Relaxed surfaces of S15Al8Ag6 (F23)

Miller indices refer to the conventional cell with roughly a = 14.1 Å. A slab's termination, or an adsorbate's site, needn't be the most stable one. Unless it was free, the lattice is the bulk crystal's, which may come from another functional.

A (110) slab (18 Ag, 24 Al and 45 S atoms), relaxed in r2SCAN+rVV10 with the first 49 atoms held:
87
Lattice="9.9041 0 0 0 14.0065 0 0 0 31.3394" pbc="T T F"
S 3.518 13.992 11.439
S 1.388 2.997 12.127
S 1.409 11.009 12.105
S 4.231 7.018 12.152
Ag 1.733 7.003 12.451
Ag 8.171 7.003 12.451
Al 0 12.671 12.607
S 7.795 1.978 12.848
Al 4.952 9.039 12.79
S 7.774 12.029 12.826
S 7.061 8.981 13.54
Al 0 2.036 13.597
S 7.082 5.026 13.561
Al 4.952 5.668 13.781
Ag 3.219 0 13.936
Ag 6.685 0 13.936
S 0.721 0.015 14.235
S 3.543 4.006 14.282
S 3.564 10 14.261
S 1.434 6.988 14.949
S 4.952 0 15.67
Ag 4.952 2.451 15.67
S 0 3.502 15.67
Al 2.073 4.967 15.67
Al 7.832 4.967 15.67
S 4.952 7.003 15.67
Al 3.063 8.339 15.67
Al 6.841 8.339 15.67
Ag 4.952 11.555 15.67
S 8.47 6.988 16.391
S 9.183 0.015 17.104
S 6.361 4.006 17.058
S 6.34 10 17.079
Ag 3.219 0 17.403
Ag 6.685 0 17.403
Al 4.952 5.668 17.559
Al 0 2.036 17.742
S 2.822 5.026 17.778
S 2.843 8.981 17.8
S 2.109 1.978 18.492
Al 4.952 9.039 18.549
S 2.13 12.029 18.513
Al 0 12.671 18.733
Ag 1.733 7.003 18.889
Ag 8.171 7.003 18.889
S 8.516 2.997 19.213
S 5.673 7.018 19.187
S 8.495 11.009 19.234
S 6.386 13.992 19.901
S 9.722 13.728 7.052
Ag 7.469 13.505 7.909
Ag 3.029 13.902 8.336
Al 0.085 1.481 8.408
S 2.189 2.167 8.671
S 2.313 11.612 8.687
Al 0.164 12.294 8.854
S 8.402 2.819 9.156
S 8.425 10.869 9.318
S 6.318 13.897 9.971
S 0.032 13.984 10.559
Al 7.923 1.282 10.728
S 9.869 6.85 10.673
Al 1.947 1.373 10.791
Ag 9.667 4.45 10.813
Al 3.05 11.838 10.842
Al 6.953 11.835 10.763
S 4.991 10.593 10.969
Ag 0.116 9.171 11.189
Ag 9.788 9.171 20.15
S 4.913 10.593 20.37
Al 7.957 1.373 20.548
Ag 0.237 4.45 20.527
Al 6.855 11.838 20.498
Al 1.981 1.282 20.611
Al 2.951 11.835 20.577
S 0.035 6.85 20.666
S 9.872 13.984 20.781
S 3.586 13.897 21.368
S 1.479 10.869 22.022
S 1.502 2.819 22.184
Al 9.74 12.294 22.485
S 7.715 2.167 22.669
S 7.591 11.612 22.652
Al 9.819 1.481 22.931
Ag 6.875 13.902 23.003
Ag 2.435 13.505 23.431
S 0.182 13.728 24.287

A (111) slab (12 Ag, 16 Al and 30 S atoms), relaxed in r2SCAN+rVV10 with the first 22 atoms held:
58
Lattice="9.9041 0 0 -4.952 8.5772 0 0 0 29.3935" pbc="T T F"
S 3.518 0.404 11.841
S 7.795 2.844 11.841
S 3.543 5.329 11.841
Al 0 3.325 12.419
Al -2.073 6.915 12.419
Al 2.073 6.915 12.419
S 0 5.718 13.265
Al 0 0 13.557
Ag 3.219 1.858 13.871
Ag 6.685 1.858 13.871
Ag 4.952 4.86 13.871
S 0.721 2.043 14.107
S -3.543 6.931 14.107
S 2.822 8.18 14.107
S 4.952 2.859 15.287
Al 0 5.718 15.803
S -0.721 3.699 16.449
S 2.109 6.103 16.449
S -1.388 7.352 16.449
Ag 4.952 0.858 16.702
Ag 3.219 3.86 16.702
Ag 6.685 3.86 16.702
S 0 5.718 6.963
Al 0 0 8.217
S 2.148 0.435 8.333
S 8.453 1.643 8.333
S 4.255 6.499 8.333
Ag 0.164 4.012 8.627
Ag -1.56 6.43 8.627
Ag 1.396 6.713 8.627
Al 1.923 1.111 10.433
Al 7.981 1.11 10.433
Al 4.952 6.357 10.433
S 1.354 3.251 10.669
S -2.813 5.779 10.669
S 1.459 8.124 10.669
S 0 0 11.218
Al 0.004 3.555 18.538
Al -1.875 6.796 18.538
Al 1.871 6.803 18.538
S 6.191 0.355 18.829
S 2.164 3.038 18.829
S 6.501 5.185 18.829
S 0 5.718 19.461
S 2.601 0.002 19.859
S 8.602 2.251 19.859
S 3.653 6.324 19.859
Al 4.709 0.576 20.503
Al 7.051 3.79 20.503
Al 3.096 4.211 20.503
S 4.952 2.859 21.072
Ag 0.493 2.529 21.456
Ag -3.008 6.886 21.456
Ag 2.515 7.74 21.456
Al 0 5.718 21.798
S 1.769 4.383 22.379
S -2.041 4.853 22.379
S 0.271 7.918 22.379

A (331) slab (24 Ag, 32 Al and 60 S atoms), relaxed in r2SCAN+rVV10 with the first 69 atoms held:
116
Lattice="9.9041 0 0 4.952 21.5855 0 0 0 30.8876" pbc="T T F"
S 4.952 12.497 11.431
Ag 9.904 11.474 11.672
S 8.516 4.866 11.782
S 9.904 9.089 12.234
S 7.795 18.319 12.247
S 7.082 21.449 12.242
Al 9.904 0.539 12.308
S 11.313 13.306 12.666
Ag 9.904 6.703 12.796
Al 9.904 15.038 12.772
Al 9.904 18.547 12.963
S 6.386 2.092 13.142
S 7.774 14.464 13.133
S 13.447 20.622 13.177
Al 1.889 3.572 13.534
Al 8.015 3.572 13.534
S 4.231 9.432 13.627
S 9.904 2.272 13.841
Al 4.952 11.546 13.784
Ag 6.685 16.644 13.76
Ag 13.123 16.644 13.76
Ag 8.171 9.486 13.921
Ag 11.637 9.486 13.921
S 10.625 16.727 14.048
Al 2.879 0.29 14.308
Al 7.025 0.29 14.308
S 3.518 2.423 14.546
S 1.388 5.513 14.524
S 7.061 11.661 14.527
S 9.904 20.449 14.644
Ag 4.952 19.427 14.885
S 3.564 12.819 14.995
S 4.952 17.041 15.447
S 7.795 4.686 15.46
S 7.082 7.816 15.455
Al 4.952 8.491 15.522
S 6.361 21.259 15.879
Al 9.904 1.405 15.986
Ag 4.952 14.655 16.01
Al 9.904 4.915 16.176
S 7.774 0.831 16.347
S 3.543 6.989 16.391
S 11.338 10.045 16.356
Al 3.063 11.525 16.747
Al 6.841 11.525 16.747
S 9.183 17.385 16.84
Ag 3.219 3.011 16.974
Ag 6.685 3.011 16.974
Al 9.904 19.498 16.997
S 4.952 10.225 17.054
Ag 6.685 17.439 17.134
Ag 13.123 17.439 17.134
S 0.721 3.094 17.261
Al 2.073 8.243 17.521
Al 7.832 8.243 17.521
S 6.34 13.465 17.738
S 12.013 19.614 17.74
S 8.47 10.375 17.759
S 9.904 6.816 17.857
Ag 4.952 5.794 18.098
S 8.516 20.771 18.208
S 4.952 3.408 18.661
S 12.747 12.638 18.673
S 12.034 15.769 18.669
Al 9.904 16.444 18.735
S 6.361 7.626 19.092
Ag 4.952 1.022 19.223
Al 4.952 9.358 19.199
Al 4.952 12.867 19.389
S 9.743 14.968 7.094
Ag 7.485 15.008 7.945
Al 10.062 16.957 8.081
S 12.188 17.605 8.218
Ag 12.986 15.295 8.372
S 8.502 18.443 8.534
S 12.17 13.145 9.149
Al 10.052 13.913 9.144
S 8.383 12.619 9.873
S 6.33 15.695 9.916
Ag 9.656 20.733 9.977
Al 7.956 17.207 10.331
S 9.152 1.401 10.37
S 9.96 15.884 10.484
Al 11.909 17.275 10.457
Ag 6.434 1.131 10.78
Ag 3.687 1.491 10.958
Al 9.913 3.354 11.033
Al 6.896 13.817 11.153
Al 12.937 13.775 11.217
S 2.164 3.685 11.286
S 11.24 19.18 11.314
S 13.455 15.996 11.376
S 2.821 8.747 19.591
S 8.632 14.874 19.611
S 6.401 17.856 19.559
Al 7.918 19.437 19.845
Al 11.854 19.449 19.965
Ag 11.578 11.024 20.114
Ag 8.096 10.817 20.266
S 9.863 18.178 20.411
S 5.603 11.059 20.538
Al 6.929 15.918 20.632
Al 12.878 16.082 20.712
S 4.926 14.782 20.799
Ag 9.726 13.126 20.942
S 13.493 18.288 20.994
S 11.304 21.302 21.115
S 7.628 20.679 21.728
S 9.927 10.913 21.814
Al 9.748 20.144 22.164
S 11.442 15.472 22.362
Al 9.766 16.923 22.467
Ag 6.84 18.521 22.579
S 7.638 16.234 22.777
Ag 12.326 18.373 23.09
S 10.063 18.749 23.878

A (100) slab (12 Ag, 16 Al and 30 S atoms), relaxed in r2SCAN+rVV10 with the first 39 atoms held:
58
Lattice="9.9041 0 0 0 9.9041 0 0 0 30.5074" pbc="T T F"
S 0.721 3.518 11.737
S 9.183 6.386 11.737
S 0 0 11.752
S 3.518 0.721 11.767
Ag 3.219 3.219 11.752
Ag 6.685 3.219 11.752
S 4.952 4.952 11.752
Ag 3.219 6.685 11.752
Ag 6.685 6.685 11.752
S 6.386 9.183 11.767
Al 0 1.889 13.088
Al 0 8.015 13.088
S 7.774 2.109 13.73
S 2.13 7.795 13.73
Al 2.879 0 13.788
Al 7.025 0 13.788
Ag 4.952 4.952 14.203
S 1.409 1.388 14.749
S 8.495 8.516 14.749
S 4.952 0 15.254
S 3.564 3.543 15.758
S 6.34 6.361 15.758
Ag 0 0 16.304
Al 4.952 2.073 16.719
Al 4.952 7.832 16.719
S 7.061 2.822 16.778
S 2.843 7.082 16.778
Al 3.063 4.952 17.42
Al 6.841 4.952 17.42
S 4.231 1.434 18.74
S 5.673 8.47 18.74
S 0 0 18.755
Ag 1.733 1.733 18.755
Ag 8.171 1.733 18.755
S 1.434 4.231 18.77
S 4.952 4.952 18.755
S 8.47 5.673 18.77
Ag 1.733 8.171 18.755
Ag 8.171 8.171 18.755
Ag 0 0 7.932
S 1.642 1.563 8.742
S 8.262 8.341 8.742
S 7.811 2.09 9.572
S 2.094 7.814 9.572
Al 0.03 2.589 9.9
Al 9.874 7.315 9.9
Al 1.969 0.002 10.409
Al 7.935 9.902 10.409
Al 4.921 3.057 20.154
Al 4.983 6.847 20.154
S 7.055 2.866 20.802
S 2.849 7.038 20.802
Al 1.862 4.953 20.877
Al 8.042 4.951 20.877
S 3.333 3.36 21.73
S 6.571 6.544 21.73
S 0 4.952 22.068
Ag 4.952 4.952 22.499
